Relaxed structures: amorphous SiO2/HfO2 with an oxide layer of 75% Ba and 25% Pa

Each slab has the added oxide between SiO2 below and HfO2 above. Learned potentials melted, quenched and relaxed it. DFT then relaxed only its middle, for up to 12 steps.

A slab (Ba6Hf24O107Pa2Si24), relaxed in r2SCAN:
163
Lattice="10.5 0 0 0 10.5 0 0 0 30" pbc="T T F"
O 7.549 8.555 5.37
O 10.416 8.448 5.507
O 9.002 6.321 5.552
O 5.518 10.246 5.715
O 6.22 2.295 5.902
Si 8.935 7.883 5.912
O 3.552 1.296 6.012
O 8.865 1.651 6.095
O 2.268 9.375 6.123
O 0.997 1.225 6.24
O 2.024 6.709 6.164
O 0.493 4.634 6.31
Si 5.123 1.172 6.392
O 8.237 4.099 6.362
Si 1.264 8.144 6.411
Si 6.49 9.203 6.449
Si 2.34 0.419 6.646
Si 7.66 2.62 6.614
Si 9.44 5.14 6.58
Si 1.809 5.321 7.03
Si 10.136 1.412 7.065
O 3.163 4.462 7.333
O 5.609 8.139 7.305
O 8.773 8.165 7.52
O 7.305 10.165 7.498
O 9.89 0.076 7.943
O 5.156 1.197 8.03
O 0.75 8.021 7.96
O 10.246 2.674 8.094
O 9.471 5.821 8.057
O 7.465 2.416 8.218
Si 8.641 9.618 8.222
O 2.434 0.303 8.256
O 1.423 5.681 8.584
O 5.323 3.706 8.73
Si 4.047 4.688 8.725
O 4.529 6.225 8.736
Si 0.167 6.698 8.756
Si 5.025 7.752 8.781
Si 6.013 2.256 8.927
O 3.753 8.69 9.197
Si 0.239 2.89 9.609
Si 2.948 10.041 9.63
O 6.249 7.844 9.836
O 8.403 9.459 9.8
O 3.241 4.46 10.127
O 1.345 2.045 10.226
O 10.195 7.146 10.176
O 6.238 1.741 10.406
O 9.943 4.023 10.392
O 4.046 0.355 10.557
O 1.671 9.707 10.596
Si 7.26 8.74 10.709
Si 5.46 0.657 11.373
O 6.448 9.863 11.494
Si 2.883 5.026 11.649
O 2.805 6.642 11.713
Si 9.657 7.278 11.666
O 8.089 7.753 11.711
Si 10.24 4.304 12.049
O 1.381 4.424 12.056
Si 1.293 9.471 12.186
O 9.684 5.841 12.381
O 0.1 8.343 12.403
Ba 2.792 1.98 12.5
O 3.924 4.441 12.709
O 5.28 1.3 12.784
O 9.453 3.274 12.912
O 2.648 8.952 12.88
O 0.821 0.25 13.014
Si 3.243 7.433 13.126
Ba 6.379 5.642 13.264
O 4.812 7.54 13.326
Ba 7.761 1.47 13.975
O 2.47 6.847 14.421
O 1.639 2.393 14.647
O 9.317 10.007 15.197
Pa 0.792 0.727 15.315
O 8.46 5.452 15.309
Ba 10.486 7.23 15.269
O 3.28 0.483 15.527
Ba 3.118 4.542 15.524
O 5.56 5.593 15.605
O 9.79 2.102 15.849
O 7.127 8.106 15.778
O 6.579 0.362 16.025
Ba 4.34 8.568 16.058
O 7.314 2.999 16.375
Hf 9.156 3.929 16.442
O 1.131 9.257 16.502
O 0.536 4.873 16.628
Hf 7.028 6.303 16.616
Hf 8.071 9.624 16.677
Si 3.409 1.213 16.938
O 4.315 2.595 17.148
O 1.863 1.568 17.359
Hf 6.281 1.769 17.481
O 8.882 8.078 17.805
O 4.296 0.291 17.972
O 8.359 5.263 17.985
O 5.742 7.031 18.02
O 9.874 0.031 18.225
O 2.881 4.963 18.325
O 9.794 3.312 18.404
O 7.31 0.27 18.461
Hf 0.88 8.911 18.463
Hf 0.854 4.931 18.591
O 0.507 6.898 18.664
O 2.806 8.65 18.677
Hf 0.461 1.645 18.955
O 6.576 3.019 19.125
O 1.687 3.184 19.627
Pa 3.83 3.572 19.575
Hf 8.983 6.991 19.592
O 1.585 0.136 19.678
Hf 8.224 3.921 19.788
Hf 3.538 10.155 19.796
Hf 5.828 7.068 19.932
Hf 8.538 10.183 19.91
O 7.452 8.379 20.029
O 7.368 5.694 20.174
O 4.336 1.669 20.3
O 9.958 5.187 20.286
O 10 8.751 20.283
O 9.505 1.596 20.37
O 4.737 5.29 20.379
O 4.796 8.743 20.441
O 3.349 3.477 22.03
O 8.601 3.481 22.02
O 3.35 6.974 22.03
O 8.601 6.973 22.02
O 3.354 10.474 22.028
O 8.604 10.473 22.02
O 0.628 3.469 22.222
O 5.875 3.473 22.225
O 0.629 6.969 22.224
O 5.878 6.972 22.226
O 0.631 10.47 22.219
O 5.878 10.472 22.221
Hf 4.766 1.721 22.514
Hf 10.019 1.718 22.504
Hf 4.763 5.223 22.515
Hf 10.015 5.219 22.507
Hf 4.767 8.722 22.514
Hf 10.018 8.718 22.505
Hf 2.099 3.468 23.614
Hf 7.353 3.472 23.608
Hf 2.1 6.968 23.614
Hf 7.354 6.97 23.609
Hf 2.101 10.468 23.612
Hf 7.355 10.47 23.606
O 0.954 1.717 24.035
O 3.397 1.722 23.985
O 6.209 1.721 24.035
O 8.648 1.724 23.974
O 0.953 5.217 24.037
O 3.394 5.223 23.988
O 6.207 5.222 24.038
O 8.647 5.224 23.981
O 0.954 8.72 24.036
O 3.396 8.721 23.985
O 6.208 8.723 24.036
O 8.649 8.72 23.976

A slab (Ba6Hf24O107Pa2Si24), relaxed in r2SCAN:
163
Lattice="10.5 0 0 0 10.5 0 0 0 30" pbc="T T F"
O 6.747 2.186 5.55
O 5.884 4.93 5.463
O 7.482 9.965 5.616
O 4.007 6.961 5.748
O 6.456 7.503 5.761
O 4.28 2.982 5.912
O 2.395 1.121 6.032
O 2.08 8.963 5.956
Si 5.82 3.424 6.119
O 1.711 3.65 6.116
O 1.597 6.34 6.085
Si 5.43 6.338 6.191
Si 7.099 0.85 6.416
Si 2.645 7.499 6.438
Si 7.484 8.54 6.428
O 9.919 5.189 6.535
O 8.898 7.745 6.474
Si 2.865 2.581 6.553
Si 1.023 4.974 6.727
Si 1.762 10.338 6.787
O 0.201 0.15 7.116
O 5.765 0.5 7.316
O 8.332 1.097 7.436
Si 9.241 6.435 7.364
O 6.34 3.605 7.66
O 5.428 6.012 7.806
O 2.886 7.628 8.042
O 7.07 8.876 7.976
O 7.943 5.783 8.056
Si 9.657 0.679 8.246
O 3.097 2.569 8.152
O 2.472 10.2 8.23
O 1.308 4.886 8.329
Si 6.574 5.019 8.443
O 10.321 6.966 8.486
Si 6.027 9.979 8.566
O 10.076 2.051 9.041
Si 3.154 8.936 8.964
O 4.735 9.194 9.094
Si 2.548 3.688 9.224
Si 0.414 5.842 9.591
O 9.473 10.283 9.604
O 3.817 4.414 9.805
O 6.309 0.364 9.901
O 9.894 4.576 9.992
O 6.438 4.798 9.995
Si 10.383 3.034 10.271
O 1.532 3.129 10.321
O 2.671 8.818 10.506
O 1.404 6.322 10.642
Si 5.14 4.239 10.85
O 5.413 2.632 10.974
O 1.083 0.329 11.093
Si 9.94 0.357 11.134
O 3.749 0.598 11.088
Si 5.354 1.016 11.156
O 9.749 2.056 11.422
Si 2.494 10.122 11.476
O 4.941 5.101 12.097
Ba 7.054 8.702 12.275
O 9.163 10.098 12.261
O 6.049 0.479 12.459
Ba 2.803 6.11 12.921
O 0.721 4.452 13.119
O 2.339 9.845 13.061
Ba 7.681 2.28 13.575
Ba 1.699 2.076 13.828
O 8.853 5.566 13.755
O 6.704 7.091 14.102
Si 10.434 5.32 14.206
O 3.667 3.421 14.293
O 4.009 8.32 14.354
O 6.635 4.435 14.581
Si 7.5 5.776 14.625
O 0.635 6.724 14.592
Si 3.007 9.571 14.588
O 3.86 0.424 14.87
O 9.695 2.011 14.99
O 4.235 5.853 15.387
Hf 4.898 3.886 15.593
O 10.375 4.519 15.643
O 6.06 2.135 15.792
O 1.903 9.393 15.798
O 6.257 9.455 15.836
Ba 10.003 8.718 15.85
Pa 5.333 7.5 16.009
Si 10.292 2.946 16.16
O 7.74 6.21 16.183
O 1.365 2.486 16.345
Hf 5.184 0.521 16.36
Ba 2.064 5.819 16.895
O 3.933 3.481 17.397
O 3.831 8.183 17.366
O 9.41 3.08 17.527
O 3.736 0.588 17.846
O 5.368 5.87 17.758
O 0.998 7.888 17.982
O 8.898 0.431 18.129
O 6.391 7.948 18.14
O 1.158 0.509 18.168
O 6.345 0.593 18.175
Hf 2.277 2.283 18.209
O 6.891 4.012 18.219
Hf 7.493 6.068 18.208
O 8.844 7.774 18.159
Hf 2.356 9.372 18.259
O 1.399 4.053 18.429
Hf 7.8 2.226 18.523
Hf 7.726 9.398 18.759
O 9.118 5.517 19.226
Pa 4.952 4.214 19.391
Hf 4.926 7.524 19.588
Hf 4.927 0.616 19.723
Hf 10.308 0.557 19.718
Hf 10.423 4.097 19.716
Hf 10.346 7.558 19.651
O 3.819 9.293 19.719
O 3.785 2.347 19.752
O 3.78 5.879 19.758
O 9.083 2.339 20.004
O 1.125 2.222 20.102
O 6.329 2.273 20.095
O 6.428 6.017 20.096
O 1.156 9.31 20.09
O 9.128 9.331 20.148
O 0.914 5.9 20.211
O 6.319 9.428 20.203
O 5.208 0.611 21.796
O 10.457 0.613 21.794
O 5.204 4.1 21.798
O 10.453 4.101 21.805
O 5.207 7.601 21.792
O 10.455 7.599 21.794
O 2.482 0.603 21.985
O 7.732 0.607 21.992
O 2.478 4.099 21.998
O 7.729 4.104 22.001
O 2.478 7.597 21.983
O 7.729 7.605 21.989
Hf 1.362 2.35 22.284
Hf 6.614 2.354 22.286
Hf 1.361 5.848 22.283
Hf 6.614 5.853 22.281
Hf 1.366 9.351 22.271
Hf 6.616 9.355 22.279
Hf 3.948 0.6 23.376
Hf 9.201 0.604 23.379
Hf 3.949 4.098 23.381
Hf 9.197 4.103 23.387
Hf 3.946 7.598 23.371
Hf 9.198 7.603 23.376
O 5.237 5.852 23.748
O 5.237 9.351 23.743
O 10.489 9.355 23.738
O 2.798 2.346 23.81
O 5.238 2.352 23.755
O 8.05 2.353 23.815
O 10.49 2.35 23.758
O 2.799 5.853 23.807
O 8.048 5.858 23.809
O 10.488 5.855 23.755
O 2.799 9.348 23.797
O 8.05 9.354 23.807

A slab (Ba6Hf24O107Pa2Si24), relaxed in r2SCAN:
163
Lattice="10.5 0 0 0 10.5 0 0 0 30" pbc="T T F"
O 0.84 8.941 5.323
O 9.098 7.178 5.565
O 5.346 7.885 5.642
O 3.725 9.862 5.586
O 8.989 4.465 5.827
O 6.382 10.398 5.776
O 1.665 0.791 5.889
O 8.192 1.866 5.982
O 4.191 5.452 6.018
O 6.791 5.821 6.042
Si 2.143 9.735 6.027
O 2.261 3.598 6.054
Si 9.937 8.491 6.102
Si 5.168 9.394 6.209
O 8.937 9.77 6.191
Si 8.383 5.905 6.312
Si 5.375 6.476 6.44
Si 7.77 0.373 6.49
Si 1.586 2.216 6.652
Si 9.028 3.075 6.679
Si 2.922 4.879 6.846
O 0.037 2.566 6.858
O 1.899 6.135 7.085
O 2.336 8.826 7.388
O 10.449 7.977 7.556
O 5.347 9.317 7.838
O 8.534 5.994 7.937
Si 1.474 7.513 7.864
O 2.355 1.893 8.038
O 5.153 6.781 8.037
O 7.542 0.557 8.086
O 8.458 3.424 8.177
O 3.437 4.273 8.277
Si 8.52 4.809 9.047
Si 5.214 8.133 8.953
Si 2.932 2.97 9.091
Si 7.633 10.049 9.374
O 1.689 7.479 9.514
O 6.868 8.619 9.451
O 3.855 8.89 9.611
O 9.258 9.937 9.726
O 9.849 4.555 9.946
O 4.066 2.258 9.984
O 1.782 3.61 10.036
O 7.381 5.2 10.177
Si 2.443 8.742 10.324
O 10.444 1.823 10.428
O 5.203 6.941 10.384
O 1.348 9.995 10.393
O 7.051 0.514 10.524
Si 10.363 0.185 10.638
Si 0.295 3.417 10.691
Si 5.996 5.693 10.941
O 5.06 4.355 11.098
Si 4.538 2.83 11.433
Si 6.313 0.37 11.92
O 2.814 8.374 11.897
O 5.211 9.707 11.946
O 5.688 1.885 12.112
O 9.972 0.055 12.223
O 0.399 3.928 12.19
Ba 2.616 5.455 12.187
O 3.362 2.94 12.494
O 6.399 6.055 12.529
Ba 9.009 6.119 12.764
Si 4.004 9.102 12.885
O 7.399 0.144 13.096
Si 8.9 10.021 13.4
O 8.996 8.452 13.503
Ba 1.457 1.505 13.592
O 4.663 7.814 13.705
O 3.409 10.294 13.723
Si 5.428 6.359 13.898
O 4.34 5.202 14.014
O 9.341 0.327 14.747
Ba 5.009 2.459 14.689
O 10.267 3.099 14.788
O 9.232 5.556 15.248
O 6.431 6.373 15.188
O 7.458 3.09 15.724
Si 10.335 4.445 15.67
O 1.337 5.05 15.85
Hf 9.183 1.831 16.062
O 2.749 2.424 16.062
O 2.355 9.387 16.402
O 4.727 0.759 16.686
Pa 7.298 4.95 16.698
O 0.44 1.255 16.926
O 4.983 4.3 16.858
Hf 2.814 4.209 16.96
O 9.682 3.85 17.087
Hf 2.433 0.586 17.167
Ba 10.36 8.236 17.178
Ba 4.58 8.21 17.286
O 8.455 1.134 17.796
O 8.659 5.962 18.032
O 3.388 5.823 18.232
Pa 5.581 1.325 18.419
O 1.542 3.609 18.439
O 6.221 6.308 18.436
O 6.814 3.502 18.561
O 6.335 9.922 18.573
O 0.852 6.476 18.695
O 1.074 10.101 18.685
O 3.578 0.37 18.941
Hf 10.244 4.843 18.94
Hf 10.209 1.159 18.974
O 4.04 2.946 18.994
Hf 4.984 4.802 19.089
O 8.616 8.276 19.444
O 9.625 2.954 19.623
O 3.428 8.218 19.687
Hf 7.574 6.668 19.988
Hf 2.311 6.601 20.1
Hf 2.302 9.805 20.234
Hf 7.549 9.78 20.195
Hf 2.398 3.253 20.279
Hf 7.799 3.289 20.341
O 9.163 0.382 20.355
O 8.821 5.101 20.416
O 6.478 1.415 20.472
O 1.385 1.412 20.57
O 3.591 4.937 20.581
O 1.038 4.754 20.696
O 6.319 4.796 20.712
O 1.135 8.246 20.787
O 6.4 8.185 20.782
O 2.281 3.044 22.369
O 7.53 3.055 22.36
O 2.283 6.55 22.367
O 7.533 6.541 22.36
O 2.279 10.046 22.368
O 7.527 10.043 22.359
O 5.003 3.048 22.555
O 10.255 3.048 22.554
O 5.006 6.546 22.553
O 10.258 6.549 22.559
O 5.002 10.048 22.555
O 10.253 10.048 22.554
Hf 6.119 1.298 22.843
Hf 6.126 4.797 22.846
Hf 6.122 8.297 22.842
Hf 0.873 1.297 22.85
Hf 0.875 4.797 22.851
Hf 0.874 8.299 22.852
Hf 8.788 3.047 23.944
Hf 3.543 6.545 23.948
Hf 8.787 6.545 23.946
Hf 8.786 10.046 23.943
Hf 3.541 3.046 23.95
Hf 3.537 10.046 23.951
O 2.246 1.296 24.322
O 7.496 1.298 24.308
O 2.252 4.799 24.32
O 7.499 4.799 24.321
O 2.249 8.299 24.324
O 7.497 8.294 24.312
O 4.689 1.297 24.375
O 9.936 1.297 24.372
O 4.693 4.796 24.373
O 9.94 4.795 24.374
O 4.691 8.296 24.372
O 9.938 8.298 24.376

A slab (Ba6Hf24O107Pa2Si24), relaxed in r2SCAN:
163
Lattice="10.5 0 0 0 10.5 0 0 0 30" pbc="T T F"
O 9.739 0.756 5.294
O 1.187 9.284 5.423
O 9.006 8.667 5.621
O 8.738 3.546 5.721
O 8.251 6.157 5.705
Si 10.173 9.781 5.88
O 3.973 8.956 6.023
O 6.047 0.08 6.138
O 2.245 6.961 6.08
Si 9.345 2.083 6.204
O 5.645 2.652 6.23
O 3.972 4.904 6.229
O 6.487 8.022 6.292
Si 2.411 8.58 6.295
Si 8.047 7.609 6.419
Si 8.325 4.835 6.642
O 3.032 2.526 6.748
Si 5.438 9.182 6.698
Si 6.451 1.424 6.942
O 0.265 2.458 6.87
Si 4.377 3.445 6.862
Si 2.793 5.747 7.009
O 8.058 1.578 7.065
Si 1.647 2.975 7.503
O 1.712 4.614 7.48
O 6.914 4.845 7.489
O 10.213 9.863 7.501
O 9.506 5.06 7.755
O 2.159 9.079 7.831
O 8.411 7.379 8.027
O 3.34 6.514 8.321
O 5.422 9.258 8.341
O 4.755 3.789 8.422
O 0.404 7.352 8.424
Si 0.667 8.96 8.445
O 5.941 1.275 8.475
Si 9.608 6.411 8.653
O 1.731 2.239 8.932
Si 6.05 4.673 8.87
Si 5.472 0.002 9.355
O 5.504 6.04 9.599
Si 3.974 6.596 9.808
O 6.988 3.9 9.943
O 0.499 9.474 9.934
O 4.014 0.164 10.107
O 0.045 3.676 10.221
O 9.537 6.113 10.225
Si 1.292 2.671 10.415
O 3.867 8.087 10.47
O 6.519 10.061 10.497
O 3.27 5.704 10.943
O 0.847 1.338 11.172
O 8.184 1.837 11.16
Si 10.041 4.889 11.179
Si 3.632 9.512 11.21
Si 0.697 10.268 11.296
O 2.419 3.33 11.355
Si 7.519 3.337 11.398
O 8.696 4.385 11.92
O 2.14 9.693 11.877
O 0.854 5.33 12.03
Si 6.376 9.455 12.001
Si 2.431 4.819 12.057
O 9.779 10.136 12.116
O 6.822 7.974 12.257
Si 8.653 0.872 12.395
O 4.755 9.688 12.411
O 6.354 3.349 12.485
O 7.29 0.034 12.891
Ba 5.659 5.792 13.208
O 3.215 4.851 13.435
O 9.246 1.846 13.489
Ba 8.729 8.081 14.085
Ba 5.396 1.814 14.308
O 9.992 6.073 14.534
O 0.638 3.58 15.207
O 6.231 7.748 15.309
O 9.127 10.312 15.349
Pa 9.755 1.741 15.611
Si 10.219 4.912 15.574
O 8.828 4.042 15.865
O 5.714 4.644 15.92
O 7.257 1.949 16.052
Ba 2.877 4.016 16.381
Ba 2.568 9.275 16.357
O 3.993 0.928 16.475
O 0.884 0.72 16.585
Hf 5.8 6.603 16.779
O 0.413 5.543 16.939
O 3.816 6.638 17.238
Ba 7.286 9.979 17.152
Pa 7.229 3.633 17.267
O 7.585 5.844 17.334
O 9.489 2.115 17.743
O 5.267 2.849 18.182
O 6.28 7.807 18.444
Hf 4.012 1.218 18.469
Hf 0.455 0.917 18.602
O 2.162 2.248 18.554
O 9.449 10.033 18.672
O 2.321 10.155 18.691
O 2.219 4.795 18.845
O 5.412 10.346 18.785
O 9.091 4.701 18.902
Hf 0.367 5.866 18.918
O 5.641 5.274 18.997
Hf 3.678 6.207 19.236
O 1.8 7.319 19.34
Hf 7.581 6.326 19.392
O 9.468 7.286 19.354
O 7.372 2.703 19.678
O 0.275 2.255 20.265
Hf 2.154 3.363 20.312
Hf 5.589 3.607 20.261
O 4.112 7.774 20.328
Hf 5.743 9.073 20.3
O 3.978 2.379 20.368
Hf 9.104 3.416 20.404
Hf 2.364 9.026 20.371
Hf 9.072 9.065 20.368
O 7.373 7.779 20.711
O 0.429 4.838 20.767
O 3.851 4.884 20.835
O 0.49 9.895 20.79
O 7.458 10.251 20.813
O 7.428 4.915 20.896
O 3.945 10.182 20.895
O 2.188 3.712 22.483
O 5.676 3.709 22.486
O 9.164 3.711 22.481
O 2.198 8.964 22.476
O 5.688 8.961 22.481
O 9.178 8.962 22.479
O 2.184 0.991 22.67
O 5.682 0.991 22.678
O 9.179 0.99 22.672
O 2.186 6.238 22.68
O 5.682 6.24 22.685
O 9.181 6.237 22.679
Hf 0.431 5.131 22.963
Hf 3.934 5.126 22.972
Hf 7.428 5.125 22.969
Hf 0.433 10.38 22.956
Hf 3.935 10.376 22.96
Hf 7.43 10.376 22.962
Hf 2.18 2.462 24.064
Hf 5.678 2.463 24.071
Hf 9.175 2.463 24.064
Hf 2.189 7.717 24.064
Hf 5.687 7.716 24.071
Hf 9.184 7.714 24.065
O 0.423 3.761 24.431
O 3.928 3.759 24.449
O 7.422 3.76 24.447
O 0.439 9.014 24.428
O 3.939 9.013 24.439
O 7.435 9.012 24.442
O 0.429 1.322 24.482
O 3.926 1.316 24.487
O 7.431 1.317 24.489
O 0.435 6.575 24.488
O 3.934 6.571 24.496
O 7.437 6.569 24.493

A slab (Ba6Hf24O107Pa2Si24), relaxed in r2SCAN:
163
Lattice="10.5 0 0 0 10.5 0 0 0 29" pbc="T T F"
O 0.157 7.94 5.043
O 8.508 2.124 5.076
O 2.84 7.321 5.126
O 8 7.351 5.087
O 0.565 1.267 5.23
O 2.162 9.77 5.24
O 5.884 2.443 5.315
O 5.411 6.386 5.291
O 3.276 1.653 5.447
O 7.429 4.682 5.444
O 9.048 9.944 5.441
Si 1.643 8.293 5.623
Si 9.534 1 5.709
Si 7.337 3.072 5.749
Si 9.2 8.319 5.693
Si 6.974 6.236 5.762
Si 1.981 0.748 5.856
Si 3.934 6.487 5.985
O 3.195 5.057 6.21
Si 4.66 1.943 6.265
O 4.979 0.571 7.081
O 1.437 8.235 7.22
O 9.583 1.3 7.312
O 9.196 7.953 7.296
O 7.467 2.858 7.357
O 4.41 3.12 7.354
O 7.012 6.582 7.364
O 4.149 7.168 7.427
O 1.915 0.639 7.501
Si 3.121 4.091 7.498
O 1.792 3.168 7.63
O 7.395 0.229 7.927
Si 8.22 1.629 8.115
Si 5.835 0.018 8.334
Si 8.152 7.243 8.324
Si 1.863 1.843 8.593
O 8.82 5.825 8.795
Si 1.468 7.905 8.804
O 5.425 9.015 8.813
O 3.182 4.949 8.867
Si 4.462 7.684 8.892
O 0.811 6.438 9.235
O 3.212 1.862 9.449
O 2.979 8.068 9.404
O 5.658 1.121 9.533
O 8.431 2.094 9.63
O 0.665 9.057 9.616
O 0.739 1.74 9.734
O 8.034 8.118 9.681
O 5.047 6.471 9.817
Si 9.983 5.724 9.877
Si 4.073 5.176 10.213
Si 4.554 2.078 10.33
O 4.804 3.73 10.425
O 9.968 4.181 10.438
Si 8.938 2.938 10.892
O 9.545 6.554 11.221
Si 8.598 7.92 11.243
Si 0.751 9.184 11.236
Si 0.937 1.692 11.363
O 3.118 5.733 11.437
O 9.689 9.071 11.712
O 1.239 0.137 11.776
O 4.469 1.426 11.753
O 9.864 1.983 11.849
O 7.736 3.408 11.833
O 1.73 8.045 11.794
O 1.797 2.734 12.167
O 7.415 7.9 12.254
Si 2.944 7.107 12.409
Ba 5.714 9.896 12.534
O 4.332 7.774 12.73
Ba 0.468 4.72 13.138
Si 7.002 3.366 13.341
O 5.715 4.304 13.323
O 2.195 6.599 13.777
O 6.704 1.859 13.89
Ba 3.89 2.558 13.923
Ba 6.523 6.555 14.222
O 8.087 4.152 14.323
Ba 10.084 0.498 14.433
O 7.555 9.761 14.886
O 4.543 10.345 15.092
O 1.417 9.646 15.242
O 2.836 4.48 15.315
O 0.052 3.643 15.358
Hf 2.816 6.448 15.674
O 2.145 1.752 15.895
Pa 6.48 0.496 15.95
O 4.751 6.723 16.136
O 8.435 1.823 16.187
Hf 2.816 10.338 16.303
Pa 8.679 3.859 16.427
O 5.153 2.012 16.51
Hf 1.696 3.524 16.632
O 8.385 5.98 16.642
O 1.447 5.81 17.001
O 2.749 8.135 17.056
O 6.788 8.775 17.677
O 10.389 3.518 17.903
Hf 4.85 7.669 17.904
O 4.472 9.751 17.883
O 6.806 3.753 18.004
O 10.135 8.176 17.985
O 3.292 3.463 18.098
Hf 8.284 7.418 18.187
O 2.072 0.329 18.251
O 6.841 0.987 18.332
Hf 5.243 2.444 18.439
Hf 1.42 7.396 18.434
O 6.358 6.521 18.784
O 3.556 6.461 18.892
Ba 10.171 0.201 19.227
O 8.778 5.883 19.43
Hf 6.461 9.921 19.493
Hf 3.325 10.115 19.597
Hf 10.246 4.434 19.701
Hf 3.035 4.705 19.661
Hf 6.954 4.848 19.671
O 1.207 5.847 19.692
O 4.768 1.019 19.852
O 8.175 8.866 19.914
O 5.029 3.874 20.038
O 1.714 8.748 19.996
O 4.907 8.697 20.073
O 1.459 3.371 20.18
O 8.482 3.44 20.167
O 3.207 4.7 21.764
O 6.705 4.707 21.761
O 10.206 4.701 21.759
O 3.208 9.948 21.763
O 6.706 9.956 21.759
O 10.203 9.951 21.76
O 3.205 2.171 21.956
O 6.705 2.179 21.954
O 10.206 2.174 21.956
O 3.205 7.421 21.957
O 6.705 7.429 21.96
O 10.206 7.424 21.95
Hf 1.457 3.288 22.245
Hf 4.955 3.291 22.245
Hf 8.456 3.292 22.242
Hf 1.456 8.537 22.242
Hf 4.954 8.54 22.247
Hf 8.456 8.542 22.243
Hf 3.205 0.702 23.347
Hf 6.705 0.705 23.344
Hf 10.204 0.703 23.345
Hf 3.205 5.951 23.349
Hf 6.705 5.955 23.348
Hf 10.205 5.954 23.343
O 1.455 4.658 23.716
O 4.956 4.659 23.72
O 8.456 4.66 23.716
O 1.454 9.908 23.714
O 4.957 9.909 23.72
O 8.456 9.91 23.718
O 1.455 1.849 23.774
O 4.955 1.851 23.771
O 8.454 1.853 23.769
O 1.452 7.1 23.771
O 4.953 7.101 23.775
O 8.458 7.102 23.77

A slab (Ba6Hf24O107Pa2Si24), relaxed in r2SCAN:
163
Lattice="10.5 0 0 0 10.5 0 0 0 30" pbc="T T F"
O 2.934 7.616 5.169
O 2.021 5.082 5.323
O 2.283 10.496 5.537
O 10.009 3.853 5.688
O 4.697 5.555 5.728
O 1.854 2.555 5.943
O 7.084 4.106 5.944
Si 3.159 6.142 5.853
Si 1.091 3.98 6.121
Si 2.674 8.983 6.051
O 6.705 0.15 6.302
Si 2.622 1.268 6.521
O 4.266 1.364 6.509
Si 8.585 3.684 6.535
O 9.384 10.019 6.498
Si 6.032 5.204 6.617
O 4.204 9.258 6.629
Si 5.177 0.056 6.908
O 8.49 2.088 6.878
O 6.965 6.523 6.871
O 1.292 8.655 6.883
Si 8.154 0.487 7.029
O 9.471 7.399 7.101
Si 10.236 8.835 7.294
O 2.877 6.383 7.441
O 1.141 4.42 7.688
O 8.774 4.814 7.715
Si 8.352 6.4 7.734
O 2.164 1.002 8.081
O 5.543 4.683 8.091
Si 2.068 5.465 8.504
O 5.476 10.496 8.471
O 8.065 0.122 8.607
O 10.206 9.215 8.875
O 8 6.794 9.226
O 3.197 4.667 9.336
O 1.095 6.387 9.379
Si 4.785 4.911 9.53
Si 2.322 0.885 9.721
Si 9.078 10.003 9.723
Si 5.282 0.116 10.079
O 5.033 6.436 10.061
O 3.848 0.844 10.218
O 1.611 2.211 10.294
Ba 8.814 3.595 10.289
O 1.735 10.047 10.409
O 5.309 3.724 10.473
O 9.52 0.764 10.622
Si 8.387 7.274 10.735
O 8.484 8.892 10.725
O 5.41 9.083 10.682
O 6.23 1.237 10.825
O 0.639 4.498 11.022
Si 0.734 6.289 10.997
O 9.514 6.203 11.149
Si 5.513 7.516 11.205
O 0.565 7.947 11.373
Si 5.935 2.694 11.608
Si 1.239 3.122 11.592
O 7.045 7.038 11.592
O 2.195 6.161 11.79
Si 1.362 9.261 11.798
O 7.241 3.44 12.128
Si 9.764 0.919 12.282
O 10.44 2.415 12.289
O 2.418 3.209 12.634
O 4.838 7.25 12.625
O 0.419 10.306 12.664
O 4.905 2.482 12.838
O 2.523 8.877 12.849
O 8.495 0.789 13.165
Pa 2.953 6.739 13.602
Si 3.664 3.17 13.678
O 3.978 4.722 14.068
O 8.894 6.977 14.126
Ba 6.858 5.437 14.16
O 0.992 6.131 14.412
Ba 8.37 9.407 14.776
O 3.398 2.251 14.944
Si 10.054 6.526 15.125
Ba 2.558 10.297 15.115
O 3.418 7.423 15.464
O 5.937 9.122 15.516
O 9.556 5.179 15.917
O 10.439 7.731 16.171
Ba 5.631 1.611 16.286
O 5.863 6.14 16.49
O 0.226 2.712 16.612
Ba 1.978 4.903 16.668
Hf 5.053 8.01 16.776
O 7.969 0.299 16.929
O 0.824 10.228 16.89
O 7.045 3.715 17.039
Hf 9.016 3.742 17.224
O 3.777 9.522 17.339
O 4.034 3.968 17.817
Hf 0.693 1.411 17.993
Hf 0.364 8.525 18.002
O 2.813 1.594 18.164
Hf 5.725 5.017 18.15
O 1.426 6.872 18.533
O 8.955 7.953 18.523
O 6.177 8.479 18.487
O 5.781 0.81 18.649
O 9.269 2.312 18.721
Pa 7.637 10.085 18.722
O 9.312 4.934 18.765
O 4.437 6.556 18.764
Hf 3.859 0.015 19.026
O 10.017 10.322 19.039
O 1.222 3.124 19.371
O 1.976 9.8 19.508
Hf 3.337 3.205 19.572
O 6.889 6.127 19.566
O 5.372 3.664 19.967
Hf 8.808 6.527 19.954
Hf 9.951 3.375 20.304
Hf 5.349 7.447 20.266
Hf 1.719 6.542 20.497
O 0.111 8.053 20.526
O 4.95 9.548 20.479
O 2.828 4.871 20.721
O 3.554 1.512 20.752
O 7.7 9.491 20.759
Hf 0.492 10.001 20.78
O 10.393 5.348 20.979
O 3.386 7.669 21.036
O 10.03 1.476 21.197
O 8.134 4.118 21.192
Hf 6.18 3.725 21.773
O 5.268 5.595 21.939
Hf 6.17 10.29 21.942
O 6.92 1.744 22.071
O 7.832 6.811 22.054
O 5.652 8.227 22.507
O 2.125 10.036 22.506
O 1.76 3.392 22.631
O 1.979 6.652 22.645
O 10.136 10.011 22.629
Hf 3.336 1.4 22.768
Hf 8.942 1.257 22.92
O 4.385 3.218 22.92
Hf 3.279 5.012 22.945
Hf 8.975 5.08 22.885
O 10.022 6.87 22.883
Hf 3.567 8.436 22.954
O 9.631 3.175 23.124
O 4.563 10.36 23.192
Hf 8.638 8.379 23.291
O 7.635 10.173 23.288
O 7.066 4.592 23.665
Hf 6.193 6.456 23.744
O 4.197 6.603 24.006
Hf 0.943 10.109 24.218
Hf 0.767 3.224 24.325
Hf 0.882 6.762 24.344
O 2.155 1.441 24.43
O 10.151 1.259 24.612
O 2.236 8.488 24.584
O 2.148 4.867 24.654
O 10.172 5.05 24.665
O 7.468 7.583 24.695
O 10.209 8.52 24.769
